Relaxed surfaces of CsPrCoS3 (Cmcm)

Miller indices refer to the conventional cell with roughly a = 4.1 Å, b = 15.2 Å, c = 10.9 Å. A slab's termination, or an adsorbate's site, needn't be the most stable one. Unless it was free, the lattice is the bulk crystal's, which may come from another functional.

A (010) slab (8 Co, 8 Cs, 8 Pr and 24 S atoms), relaxed in r2SCAN+rVV10:
48
Lattice="8.1815 0 0 0 10.9404 0 0 0 31.9332" pbc="T T F"
Cs 0.001 2.735 8.486
Cs 4.092 2.735 8.486
S 2.046 0.871 10.38
S 6.137 0.871 10.38
S 2.046 4.599 10.38
S 6.137 4.599 10.38
S 0 8.205 11.396
S 4.09 8.205 11.396
Co 2.047 2.735 11.705
Co 6.137 2.735 11.705
Pr 0.001 5.509 12.166
Pr 4.092 5.509 12.166
Pr 0.001 10.901 12.166
Pr 4.092 10.901 12.166
Co 2.045 8.205 12.666
Co 6.136 8.205 12.666
S 0.002 2.735 12.94
S 4.092 2.735 12.94
S 2.046 6.293 13.946
S 6.137 6.293 13.946
S 2.046 10.118 13.946
S 6.137 10.118 13.946
Cs 2.049 2.735 15.809
Cs 6.14 2.735 15.809
Cs 0.003 8.205 16.124
Cs 4.094 8.205 16.124
S 0.006 0.822 17.987
S 4.097 0.822 17.987
S 0.006 4.648 17.987
S 4.097 4.648 17.987
S 2.051 8.205 18.993
S 6.142 8.205 18.993
Co 0.007 2.735 19.268
Co 4.098 2.735 19.268
Pr 2.052 0.039 19.768
Pr 6.142 0.039 19.768
Pr 2.052 5.431 19.768
Pr 6.142 5.431 19.768
Co 0.006 8.205 20.228
Co 4.097 8.205 20.228
S 2.053 2.735 20.538
S 6.144 2.735 20.538
S 0.006 6.342 21.553
S 4.097 6.342 21.553
S 0.006 10.069 21.553
S 4.097 10.069 21.553
Cs 2.051 8.205 23.447
Cs 6.142 8.205 23.447

A (010) slab (8 Co, 8 Cs, 8 Pr and 24 S atoms), relaxed in r2SCAN+rVV10:
48
Lattice="8.1815 0 0 0 10.9404 0 0 0 31.1973" pbc="T T F"
Cs 0.002 8.205 8.61
Cs 4.093 8.205 8.61
S 0.001 0.696 9.999
S 4.092 0.696 9.999
S 0.001 4.774 9.999
S 4.092 4.774 9.999
Co 0.001 2.735 11.051
Co 4.092 2.735 11.051
S 2.047 8.205 11.152
S 6.138 8.205 11.152
Pr 2.046 0.028 11.837
Pr 6.137 0.028 11.837
Pr 2.046 5.443 11.837
Pr 6.137 5.443 11.837
S 2.047 2.735 12.434
S 6.138 2.735 12.434
Co 0.002 8.205 12.453
Co 4.093 8.205 12.453
S 0.001 6.289 13.66
S 4.092 6.289 13.66
S 0.001 10.121 13.66
S 4.092 10.121 13.66
Cs 0.002 2.735 15.346
Cs 4.093 2.735 15.346
Cs 2.048 8.205 15.851
Cs 6.138 8.205 15.851
S 2.048 0.819 17.538
S 6.139 0.819 17.538
S 2.048 4.651 17.538
S 6.139 4.651 17.538
Co 2.048 2.735 18.745
Co 6.139 2.735 18.745
S 0.002 8.205 18.763
S 4.093 8.205 18.763
Pr 0.003 5.498 19.36
Pr 4.094 5.498 19.36
Pr 0.003 10.913 19.36
Pr 4.094 10.913 19.36
S 0.003 2.735 20.045
S 4.093 2.735 20.045
Co 2.048 8.205 20.146
Co 6.139 8.205 20.146
S 2.048 6.166 21.198
S 6.139 6.166 21.198
S 2.048 10.244 21.198
S 6.139 10.244 21.198
Cs 2.048 2.735 22.588
Cs 6.139 2.735 22.588

A (130) slab (8 Co, 8 Cs, 8 Pr and 24 S atoms), relaxed in r2SCAN+rVV10:
48
Lattice="9.7613 0 0 0 10.9404 0 0 0 28.4242" pbc="T T F"
Co 3.432 8.205 8.704
Cs 9.214 8.205 8.687
S 2.482 6.271 8.773
S 2.482 10.139 8.773
S 5.722 8.205 9.115
Pr 5.001 0.021 9.64
Pr 5.001 5.45 9.64
Cs 0.957 2.735 9.839
S 7.719 0.778 9.866
S 7.719 4.692 9.866
S 4.586 2.735 10.082
Co 6.847 2.735 10.691
Co 6.015 8.205 11.433
Cs 1.999 8.205 11.954
S 5.01 6.282 12.229
S 8.278 8.205 12.167
S 5.01 10.128 12.229
Pr 7.746 0.024 12.607
Pr 7.746 5.446 12.607
S 0.651 0.821 13.078
S 7.171 2.735 13.103
S 0.651 4.65 13.078
Cs 3.612 2.735 13.324
Co 9.444 2.735 13.859
Co 8.552 8.205 14.565
Cs 4.623 8.205 15.1
S 7.584 6.291 15.346
S 1.064 8.205 15.321
S 7.584 10.12 15.346
Pr 0.49 5.494 15.817
Pr 0.49 10.917 15.817
S 3.225 0.812 16.195
S 3.225 4.658 16.195
S 9.718 2.735 16.257
Cs 6.236 2.735 16.47
Co 2.22 2.735 16.991
Co 1.388 8.205 17.733
S 3.649 8.205 18.342
S 0.516 6.248 18.558
Cs 7.278 8.205 18.585
S 0.516 10.162 18.558
Pr 3.234 5.491 18.784
Pr 3.234 10.92 18.784
S 2.513 2.735 19.31
S 5.753 0.801 19.651
Co 4.803 2.735 19.721
Cs 8.783 2.735 19.737
S 5.753 4.669 19.651

A (110) slab (8 Co, 8 Cs, 8 Pr and 24 S atoms), relaxed in r2SCAN+rVV10:
48
Lattice="7.8637 0 0 0 10.9404 0 0 0 31.8959" pbc="T T F"
S 5.713 6.22 8.358
S 5.713 10.19 8.358
Co 6.596 8.205 8.642
Cs 4.062 2.735 8.823
S 0.608 8.205 9.995
Pr 7.616 5.499 10.16
Pr 7.616 10.912 10.16
S 7.134 2.735 10.402
Cs 3.89 8.205 10.889
S 2.225 0.803 11.415
S 2.225 4.667 11.415
Co 1.071 2.735 11.861
Co 7.804 8.205 12.248
S 6.595 6.278 12.562
S 6.595 10.132 12.562
Cs 4.87 2.735 12.989
S 1.764 8.205 13.776
Pr 1.134 0.032 13.948
Pr 1.134 5.438 13.948
S 0.395 2.735 14.193
Cs 5.038 8.205 15.038
S 3.337 0.807 15.528
S 3.337 4.663 15.528
Co 2.141 2.735 15.832
Co 1.053 8.205 16.064
S 7.721 6.277 16.368
S 7.721 10.134 16.368
Cs 6.02 2.735 16.858
S 2.799 8.205 17.703
Pr 2.06 5.502 17.947
Pr 2.06 10.909 17.947
S 1.43 2.735 18.12
Cs 6.188 8.205 18.907
S 4.463 0.808 19.334
S 4.463 4.662 19.334
Co 3.254 2.735 19.648
Co 2.123 8.205 20.035
S 0.97 6.274 20.481
S 0.97 10.137 20.481
Cs 7.168 2.735 21.007
S 3.924 8.205 21.494
Pr 3.442 0.028 21.736
Pr 3.442 5.442 21.736
S 2.587 2.735 21.901
Cs 6.996 8.205 23.073
Co 4.462 2.735 23.254
S 5.345 0.75 23.538
S 5.345 4.72 23.538

A (131) slab (16 Co, 16 Cs, 16 Pr and 48 S atoms), relaxed in r2SCAN+rVV10 with the first 34 atoms held:
96
Lattice="9.7613 0 0 4.6194 22.7875 0 0 0 30.3069" pbc="T T F"
Co 4.279 1.389 12.534
Co 11.47 12.783 12.534
S 9.651 8.954 12.951
S 7.08 20.348 12.951
Pr 2.571 9.617 13.626
Pr 9.761 21.01 13.626
S 5.252 10.279 14.301
S 12.443 21.673 14.301
Co 3.433 6.451 14.718
Co 10.624 17.844 14.718
S 4.563 0.718 14.839
S 11.754 12.112 14.839
S 2.46 4.396 14.939
S 9.651 15.79 14.939
Cs 1.047 0.659 15.042
Cs 8.237 12.053 15.042
Pr 5.142 3.475 15.153
Pr 12.332 14.869 15.153
Cs 9.237 6.292 15.264
Cs 6.666 17.685 15.264
S 7.823 2.554 15.368
S 5.252 13.948 15.368
S 5.72 6.232 15.468
S 12.911 17.626 15.468
Co 6.85 0.5 15.589
Co 4.279 11.894 15.589
S 2.46 8.065 16.006
S 9.651 19.459 16.006
Pr 5.142 8.728 16.681
Pr 12.332 20.122 16.681
S 7.823 9.39 17.356
S 5.252 20.784 17.356
Co 6.004 5.562 17.773
Co 13.195 16.956 17.773
S 9.904 12.058 8.227
Cs 3.06 14.098 8.676
S 4.52 17.56 8.675
S 6.704 13.786 8.996
Co 5.511 19.435 9.077
Cs 11.271 19.419 9.056
Pr 7.054 16.454 9.173
S 9.797 15.789 9.267
Co 8.903 13.638 9.459
S 7.782 19.334 9.46
S 4.557 21.307 9.675
Pr 9.988 10.755 10.503
Pr 7.077 21.831 10.685
S 9.786 22.544 11.206
S 2.768 11.208 11.251
S 9.711 5.331 11.467
Cs 8.159 1.503 11.699
Co 8.076 18.698 11.682
S 2.023 1.539 11.924
S 9.209 12.939 11.876
S 7.05 16.654 11.93
Cs 6.598 6.902 12.1
Co 10.639 7.124 12.144
Cs 5.666 13.099 12.058
Pr 9.753 15.731 12.055
Pr 2.449 4.239 12.22
Cs 4.061 18.578 12.206
S 5.158 3.521 12.287
S 12.438 14.822 12.307
S 10.344 18.496 12.421
S 3.151 7.071 12.471
S 4.561 11.274 17.836
S 11.749 22.636 17.886
S 5.036 3.523 17.999
S 12.316 14.824 18.02
Pr 5.264 14.106 18.087
Cs 8.271 22.554 18.1
Cs 2.046 5.246 18.249
Co 6.835 11.221 18.163
Cs 10.876 11.443 18.207
Pr 7.721 2.614 18.251
S 0.662 1.691 18.377
S 8.265 5.406 18.431
S 5.69 16.806 18.383
Cs 9.315 16.842 18.608
Co 14.017 22.434 18.625
S 7.763 13.013 18.839
S 4.945 7.136 19.055
S 12.308 18.588 19.101
Pr 5.255 19.301 19.622
Pr 7.486 7.589 19.804
S 7.775 19.825 20.632
Co 8.571 4.707 20.848
S 4.55 21.798 20.847
S 7.677 2.556 21.04
Pr 0.659 1.891 21.134
Co 6.821 21.697 21.229
S 1.009 4.558 21.311
Cs 10.823 21.713 21.251
S 3.193 0.784 21.632
Cs 4.652 4.246 21.631
S 7.57 6.286 22.08
